Relaxed structures: In0.1875Al0.1875Ga0.625As/Cd0.3125Mg0.6875S on AlAs(110)

Each layer is strained to the substrate's lattice, and an alloy is one quasirandom cell.

Bulk In0.1875Al0.1875Ga0.625As, strained in its (110) plane (3 Al, 16 As, 10 Ga and 3 In atoms), relaxed in r2SCAN+rVV10:
32
Lattice="8.0115 0 0 0 11.33 0 0 0 8.1741" pbc="T T T"
As 2.09 4.24 0.923
As 5.918 4.152 1.024
Ga 4.025 5.686 1.001
In 7.988 5.704 1.013
As 2.091 9.818 1.02
As 5.923 9.797 1.014
Ga 4.019 11.3 0.997
In 8.001 11.325 1.004
As 4.097 1.296 3.068
In 2.038 2.846 3.097
Al 5.971 2.833 3.098
As 4.006 7.049 3.074
Al 2.035 8.5 3.094
Al 5.977 8.498 3.097
As 7.918 1.408 3.168
As 0 7.159 3.167
As 5.992 4.265 5.108
Ga 4.021 5.7 5.124
Ga 7.99 5.705 5.135
As 2.016 9.925 5.107
As 5.995 9.905 5.12
Ga 4.017 11.314 5.123
Ga 7.999 11.317 5.135
As 2.01 4.35 5.202
As 4.008 1.385 7.135
As 0.003 1.495 7.061
Ga 2.04 2.844 7.113
Ga 5.976 2.843 7.119
As 4.023 7.076 7.139
As 8.002 7.183 7.066
Ga 2.04 8.51 7.118
Ga 5.978 8.513 7.121

Bulk Cd0.3125Mg0.6875S, strained in its (110) plane (5 Cd, 11 Mg and 16 S atoms), relaxed in r2SCAN+rVV10:
32
Lattice="8.0115 0 0 0 11.33 0 0 0 8.1575" pbc="T T T"
Cd 4.029 0.031 1.034
Cd 7.992 0.006 1.026
S 6.011 4.259 1.015
Mg 4.014 5.672 1.013
Mg 8.008 5.686 1.018
S 2.011 9.845 0.967
S 6.005 9.778 1.019
S 2.005 4.297 1.08
S 4.015 1.47 3.122
S 7.998 1.503 3.061
Mg 2.005 2.861 3.059
Mg 6.005 2.91 3.061
S 4.077 6.995 3.056
S 7.954 7.016 3.065
Cd 2.019 8.459 3.081
Mg 6.007 8.466 3.061
S 2.003 4.311 5.026
Mg 4.009 0.021 5.097
S 6.011 4.266 5.104
Mg 4.014 5.678 5.101
Mg 8.005 5.681 5.101
S 5.924 9.825 5.092
Cd 7.971 11.313 5.088
S 2.055 9.899 5.165
S 4.082 1.428 7.083
S 7.95 1.469 7.132
Cd 2.021 2.892 7.126
Mg 6.008 2.912 7.136
S 4.003 7.038 7.137
S 0 7.054 7.133
Mg 2.007 8.452 7.132
Mg 6.002 8.457 7.129

A superlattice of the two layers (6 Al, 32 As, 10 Cd, 20 Ga, 6 In, 22 Mg and 32 S atoms), relaxed in r2SCAN:
128
Lattice="8.0115 0 0 0 11.33 0 0 0 32.6632" pbc="T T T"
As 2.096 4.409 0.936
As 5.908 4.256 1.022
As 5.929 9.82 0.994
As 2.103 9.887 1.018
In 7.996 0.01 1.095
Ga 4.047 5.782 1.098
In 7.963 5.801 1.071
Ga 4.047 11.311 1.087
As 4.106 1.46 3.056
In 2.041 3.013 3.105
Al 5.974 3.016 3.117
As 4.011 7.228 3.103
Al 2.038 8.681 3.125
Al 5.984 8.673 3.133
As 7.916 1.573 3.155
As 0.004 7.329 3.176
Ga 4.017 0.155 5.124
Ga 8.001 0.159 5.141
As 5.993 4.42 5.141
Ga 4.021 5.857 5.141
Ga 7.994 5.858 5.144
As 2.015 10.09 5.142
As 2.013 4.5 5.228
As 5.998 10.074 5.155
As 4.007 1.55 7.145
As 0.003 1.661 7.074
As 8.003 7.337 7.084
Ga 2.037 8.673 7.149
Ga 2.039 3.01 7.153
Ga 5.976 3.008 7.152
As 4.021 7.238 7.155
Ga 5.98 8.676 7.154
As 2.088 4.396 9.149
Ga 4.017 0.131 9.175
In 7.999 0.158 9.189
As 5.913 4.316 9.231
Ga 4.019 5.85 9.193
In 7.986 5.867 9.221
As 2.088 9.981 9.223
As 5.921 9.958 9.226
As 4.099 1.441 11.252
In 2.043 3.002 11.336
Al 5.965 2.992 11.301
As 4.002 7.212 11.263
Al 2.035 8.667 11.299
Al 5.969 8.665 11.318
As 7.914 1.569 11.356
As 8.008 7.333 11.372
Ga 4.015 0.138 13.312
Ga 7.993 0.144 13.319
As 5.994 4.452 13.296
Ga 4.017 5.898 13.333
As 2.003 10.075 13.326
As 1.998 4.538 13.432
Ga 7.982 5.903 13.356
As 5.999 10.048 13.37
Ga 6.008 2.959 15.238
As 4.001 1.596 15.262
As 8.009 1.586 15.277
Ga 1.996 2.969 15.289
Ga 1.996 8.562 15.268
Ga 6.008 8.564 15.323
As 4.007 7.2 15.374
As 8.002 7.188 15.41
Cd 4.016 0.019 17.307
S 6.002 4.105 17.328
S 2.004 9.774 17.293
Cd 7.994 11.328 17.303
S 2.004 4.117 17.368
Mg 4.008 5.543 17.361
Mg 8.003 5.537 17.399
S 6 9.738 17.375
S 8.006 1.373 19.442
Mg 2.016 2.704 19.402
Mg 5.991 2.719 19.403
S 4.077 6.839 19.414
S 7.942 6.861 19.436
Cd 2.012 8.3 19.366
Mg 6 8.316 19.373
S 4.006 1.318 19.51
S 2.005 4.181 21.341
S 6.005 4.104 21.427
S 5.938 9.663 21.408
Mg 4.019 11.166 21.443
Cd 7.986 11.154 21.44
Mg 4.027 5.521 21.456
Mg 7.989 5.516 21.46
S 2.061 9.723 21.473
S 4.072 1.258 23.419
Cd 2.025 2.744 23.431
Mg 2.008 8.286 23.443
Mg 6 8.296 23.436
S 7.951 1.324 23.47
Mg 5.992 2.738 23.451
S 4.007 6.883 23.48
S 8.007 6.898 23.47
S 2.009 9.684 25.433
S 6 4.086 25.486
S 2.011 4.157 25.537
Mg 4.026 5.518 25.51
Mg 7.992 5.508 25.489
S 6.005 9.622 25.481
Cd 4.027 11.202 25.539
Cd 7.992 11.181 25.517
S 8.01 1.369 27.538
Mg 2.018 2.724 27.506
Mg 5.996 2.737 27.529
S 7.94 6.84 27.532
Cd 2.01 8.279 27.533
Mg 6.006 8.303 27.514
S 4.009 1.319 27.628
S 4.084 6.83 27.567
S 2.013 4.158 29.462
S 5.938 9.719 29.49
S 6.002 4.083 29.574
Mg 4.024 5.499 29.611
Mg 7.996 5.491 29.564
S 2.072 9.755 29.595
Mg 4.017 11.194 29.597
Cd 8.001 11.182 29.57
S 8.008 7.037 31.478
Mg 5.982 8.384 31.521
S 7.975 1.367 31.606
Mg 5.967 2.728 31.599
Cd 2.079 2.785 31.605
S 4.029 6.918 31.642
Mg 2.045 8.366 31.593
S 4.073 1.18 31.679
